Relaxed structures: I41md NbP(001) on Fm-3m ZrC(100)

5 cells of NbP(001) on 5 of ZrC(100), with [210] along [01-3]; the film is strained by −0.2% and −0.2% in the plane and +0.3% along its normal. The learned potential PET-MAD placed the film on the substrate, for up to three pairs of terminations. DFT then relaxed up to 6 Å on each side of the interface, with the rest of the substrate held and the rest of the film rigid, and the same atoms of each slab alone.

The interface (25 C, 25 Nb, 25 P and 25 Zr atoms), relaxed in r2SCAN+rVV10:
100
Lattice="3.3272 6.6543 0 -6.6543 3.3272 0 0 0 38.4" pbc="T T F"
C -1.665 1.66 7.217
C -4.992 4.987 7.217
C -1.665 4.987 7.217
C 1.662 4.987 7.217
C -1.665 8.315 7.217
Zr -3.33 3.326 7.293
Zr -0.003 3.326 7.293
Zr -3.33 6.654 7.293
Zr -0.003 6.654 7.293
Zr 3.324 6.654 7.293
C -3.33 3.325 9.548
C -0.003 3.325 9.548
C -3.33 6.652 9.548
C -0.003 6.652 9.548
C 3.324 6.652 9.548
Zr -1.665 1.665 9.586
Zr -4.992 4.992 9.586
Zr -1.665 4.992 9.586
Zr 1.662 4.992 9.586
Zr -1.665 8.319 9.586
Zr 0 0 11.906
C -1.664 1.664 11.906
Zr -3.327 3.327 11.906
Zr 0 3.327 11.906
C -4.991 4.991 11.906
C -1.664 4.991 11.906
C 1.664 4.991 11.906
Zr -3.327 6.654 11.906
Zr 0 6.654 11.906
C -1.664 8.318 11.906
Zr -1.662 1.661 14.201
Zr -4.992 5.015 14.223
Zr -1.642 4.99 14.243
Zr 1.647 5.001 14.235
Zr -1.661 8.299 14.223
C -0.004 0.002 14.277
C -3.325 3.329 14.273
C -0.002 3.326 14.285
C -3.328 6.657 14.258
C 0.011 6.661 14.285
Zr -6.591 3.326 16.474
Zr -3.355 3.333 16.457
Zr -3.327 6.665 16.459
Zr -0.048 3.293 16.56
Zr 0.034 6.689 16.571
C -1.611 4.949 16.689
C -4.942 5.021 16.672
C -1.704 8.284 16.674
C 1.619 5.068 16.776
C -1.673 1.667 16.922
Nb -0.034 4.927 18.939
Nb -4.688 5.474 18.861
Nb -2.028 7.656 18.897
Nb -2.537 2.881 19.025
Nb 2.442 6.89 19.016
P -5.046 3.246 19.849
P -0.269 2.574 19.868
P -2.376 5.282 19.861
P 0.199 7.238 19.888
P -4.354 7.831 19.867
Nb -1.352 3.904 21.776
Nb -6.017 4.569 21.783
Nb 1.282 5.898 21.779
Nb -3.363 6.564 21.793
Nb -0.713 8.564 21.786
P -1.701 1.576 22.735
P 0.967 3.571 22.744
P -3.687 4.232 22.736
P -1.038 6.231 22.743
P -3.04 8.9 22.739
Nb -0.369 2.573 24.641
Nb -5.027 3.239 24.641
Nb -2.365 5.235 24.641
Nb 0.296 7.231 24.641
Nb -4.362 7.897 24.641
P -2.697 2.907 25.59
P -0.035 4.903 25.59
P -4.693 5.568 25.59
P 2.626 6.899 25.59
P -2.032 7.564 25.59
Nb -1.697 1.575 27.482
Nb 0.965 3.572 27.482
Nb -3.693 4.237 27.482
Nb -1.031 6.234 27.482
Nb -3.028 8.895 27.482
P -1.364 3.904 28.451
P -6.022 4.569 28.451
P 1.298 5.9 28.451
P -3.36 6.566 28.451
P -0.698 8.562 28.451
Nb -2.692 2.908 30.388
Nb -0.03 4.905 30.388
Nb -4.688 5.57 30.388
Nb 2.632 6.901 30.388
Nb -2.026 7.567 30.388
P -0.366 2.575 31.275
P -5.024 3.24 31.275
P -2.362 5.237 31.275
P 0.3 7.233 31.275
P -4.358 7.899 31.275

The strained slab of I41md NbP(001) alone (25 Nb and 25 P atoms), relaxed in r2SCAN+rVV10:
50
Lattice="3.3272 6.6543 0 -6.6543 3.3272 0 0 0 25.6" pbc="T T F"
Nb -2.686 2.931 6.637
Nb -0.025 4.926 6.635
Nb -4.682 5.593 6.636
Nb 2.636 6.923 6.637
Nb -2.022 7.588 6.636
P -0.357 2.597 7.466
P -5.015 3.263 7.465
P -2.353 5.259 7.467
P 0.307 7.255 7.466
P -4.35 7.921 7.467
Nb -1.354 3.928 9.381
Nb -6.012 4.593 9.381
Nb 1.307 5.924 9.381
Nb -3.351 6.589 9.381
Nb -0.689 8.586 9.38
P -1.687 1.599 10.341
P 0.975 3.595 10.341
P -3.683 4.26 10.341
P -1.022 6.257 10.341
P -3.018 8.919 10.341
Nb -0.355 2.596 12.234
Nb -5.013 3.262 12.234
Nb -2.352 5.258 12.234
Nb 0.31 7.254 12.234
Nb -4.348 7.92 12.234
P -2.683 2.93 13.184
P -0.022 4.926 13.184
P -4.68 5.591 13.184
P 2.64 6.922 13.184
P -2.018 7.588 13.184
Nb -1.683 1.599 15.075
Nb 0.978 3.595 15.075
Nb -3.679 4.26 15.075
Nb -1.018 6.257 15.075
Nb -3.014 8.918 15.075
P -1.35 3.927 16.044
P -6.008 4.592 16.044
P 1.311 5.923 16.044
P -3.346 6.589 16.044
P -0.685 8.585 16.044
Nb -2.678 2.932 17.981
Nb -0.017 4.928 17.981
Nb -4.674 5.593 17.981
Nb 2.645 6.924 17.981
Nb -2.013 7.59 17.981
P -0.352 2.598 18.869
P -5.01 3.264 18.869
P -2.348 5.26 18.869
P 0.313 7.256 18.869
P -4.345 7.922 18.869
